Relaxed surfaces of Zr5Ni6Sn5 (I-4m2)

Miller indices refer to the conventional cell with roughly a = 4.3 Å, c = 30.8 Å. A slab's termination, or an adsorbate's site, needn't be the most stable one. Unless it was free, the lattice is the bulk crystal's, which may come from another functional.

A (001) slab (6 Ni, 5 Sn and 5 Zr atoms), relaxed in r2SCAN with the first 6 atoms held:
16
Lattice="4.3379 0 0 0 4.3379 0 0 0 28.9125" pbc="T T F"
Zr 2.169 0 12.053
Sn 0 2.169 12.053
Ni 0 0 13.58
Sn 2.169 0 15.091
Zr 0 2.169 15.115
Ni 2.169 2.169 16.606
Ni 0 0 7.686
Sn 2.169 0 8.93
Zr 0 2.169 9.057
Ni 2.169 2.169 10.545
Zr 2.169 0 18.135
Sn 0 2.169 18.188
Ni 0 0 19.738
Ni 2.169 2.169 19.892
Sn 2.169 0 21.41
Zr 0 2.169 21.353

A (101) slab (18 Ni, 15 Sn and 15 Zr atoms), relaxed in r2SCAN with the first 16 atoms held:
48
Lattice="4.3379 0 0 -2.1689 15.5896 0 0 0 27.4641" pbc="T T F"
Sn 2.169 4.032 11.796
Ni 0 5.529 12.006
Zr 2.169 7.04 12.218
Sn 2.169 10.049 12.641
Ni 0 11.549 12.852
Zr 2.169 13.06 13.064
Ni 0 14.684 13.292
Sn 0 0.659 13.512
Ni 2.169 2.23 13.733
Zr 0 3.707 13.94
Sn 0 6.739 14.366
Ni 2.169 8.25 14.579
Zr 0 9.77 14.792
Sn 0 12.818 15.22
Ni 2.169 14.383 15.44
Zr 2.169 0.418 15.668
Sn 2.169 4.821 7.655
Ni 0 6.19 7.895
Zr 2.169 7.751 8.004
Sn 2.169 10.777 8.275
Ni 0 12.266 8.715
Zr 2.169 13.758 8.79
Sn 0 1.238 9.05
Ni 0 15.287 9.08
Ni 2.169 2.776 9.39
Zr 0 4.259 9.626
Sn 0 7.371 10.11
Ni 2.169 8.87 10.275
Zr 0 10.406 10.474
Sn 0 13.446 10.965
Ni 2.169 14.991 11.138
Zr 2.169 1.027 11.344
Sn 2.169 3.414 16.117
Ni 0 4.893 16.316
Zr 2.169 6.433 16.528
Sn 2.169 9.474 16.9
Ni 0 10.927 17.155
Zr 2.169 12.468 17.361
Ni 0 14.123 17.679
Sn 0 0.15 17.783
Ni 2.169 1.626 18.079
Zr 0 3.144 18.249
Ni 2.169 7.704 18.71
Sn 0 6.156 18.76
Zr 0 9.175 18.984
Ni 2.169 13.865 19.501
Sn 0 12.232 19.63
Zr 0 15.308 19.869

A (105) slab (18 Ni, 15 Sn and 15 Zr atoms), relaxed in r2SCAN with the first 16 atoms held:
48
Lattice="4.3379 0 0 -2.1689 18.8663 0 0 0 24.8171" pbc="T T F"
Ni 0 10.139 11.05
Sn 0 0.083 11.937
Sn 2.169 3.815 11.909
Sn 0 7.6 11.916
Sn 2.169 11.432 11.958
Sn 0 15.216 11.966
Ni 2.169 1.332 12.815
Ni 0 5.055 12.779
Ni 2.169 8.892 12.824
Ni 2.169 16.453 12.834
Ni 0 12.73 12.869
Zr 0 2.588 13.697
Zr 2.169 6.303 13.656
Zr 2.169 13.95 13.727
Zr 0 17.702 13.712
Zr 0 10.235 13.767
Ni 0 12.682 7.866
Sn 0 10.167 8.373
Sn 2.169 13.947 8.377
Sn 0 2.573 8.609
Sn 2.169 6.336 8.551
Sn 0 17.687 8.586
Ni 0 7.603 9.223
Ni 2.169 11.466 9.226
Ni 0 15.179 9.239
Ni 0 0.054 9.308
Ni 2.169 3.836 9.284
Zr 2.169 1.314 10.145
Zr 0 5.104 10.12
Zr 2.169 8.872 10.055
Zr 2.169 16.401 10.142
Zr 0 12.737 10.246
Ni 0 7.664 14.715
Sn 2.169 1.348 15.462
Sn 0 5.092 15.46
Sn 2.169 8.938 15.523
Sn 0 12.721 15.518
Sn 2.169 16.461 15.48
Ni 0 2.591 16.406
Ni 2.169 6.37 16.4
Ni 2.169 13.969 16.431
Ni 0 17.717 16.409
Ni 0 10.218 16.491
Zr 0 0.105 17.132
Zr 2.169 3.863 17.111
Zr 0 7.639 17.22
Zr 2.169 11.447 17.16
Zr 0 15.226 17.155

A (103) slab (18 Ni, 15 Sn and 15 Zr atoms), relaxed in r2SCAN with the first 18 atoms held:
48
Lattice="4.3379 0 0 -2.1689 16.7532 0 0 0 27.4158" pbc="T T F"
Sn 0 11.928 11.497
Zr 0 1.765 11.921
Ni 2.169 13.384 12.111
Sn 2.169 8.228 12.291
Zr 0 14.895 12.748
Ni 0 9.624 12.88
Sn 0 4.586 13.11
Zr 2.169 11.029 13.472
Ni 2.169 5.993 13.703
Sn 2.169 0.944 13.929
Ni 0 12.541 14.11
Zr 0 7.407 14.299
Ni 0 2.337 14.516
Sn 2.169 13.997 14.723
Zr 2.169 3.743 15.109
Ni 0 15.459 15.339
Sn 0 10.243 15.495
Zr 0 0.08 15.918
Sn 0 13.788 7.596
Ni 2.169 15.087 8.326
Sn 2.169 9.968 8.483
Zr 0 16.596 8.754
Ni 0 11.358 8.864
Sn 0 6.299 9.351
Zr 2.169 12.767 9.429
Ni 2.169 7.685 9.738
Sn 2.169 2.62 9.825
Ni 0 14.313 10.209
Zr 0 9.098 10.275
Ni 0 3.99 10.546
Sn 2.169 15.735 10.762
Zr 2.169 5.336 11.1
Ni 2.169 0.332 11.313
Ni 2.169 11.664 16.135
Sn 2.169 6.596 16.308
Zr 0 13.202 16.749
Ni 0 8.006 16.982
Sn 0 2.912 17.096
Zr 2.169 9.399 17.533
Ni 2.169 4.336 17.743
Sn 0 16.033 17.899
Ni 0 10.914 18.019
Zr 0 5.707 18.195
Ni 0 0.676 18.545
Sn 2.169 12.243 18.847
Zr 2.169 2.066 18.998
Ni 0 13.79 19.239
Zr 2.169 15.134 19.746
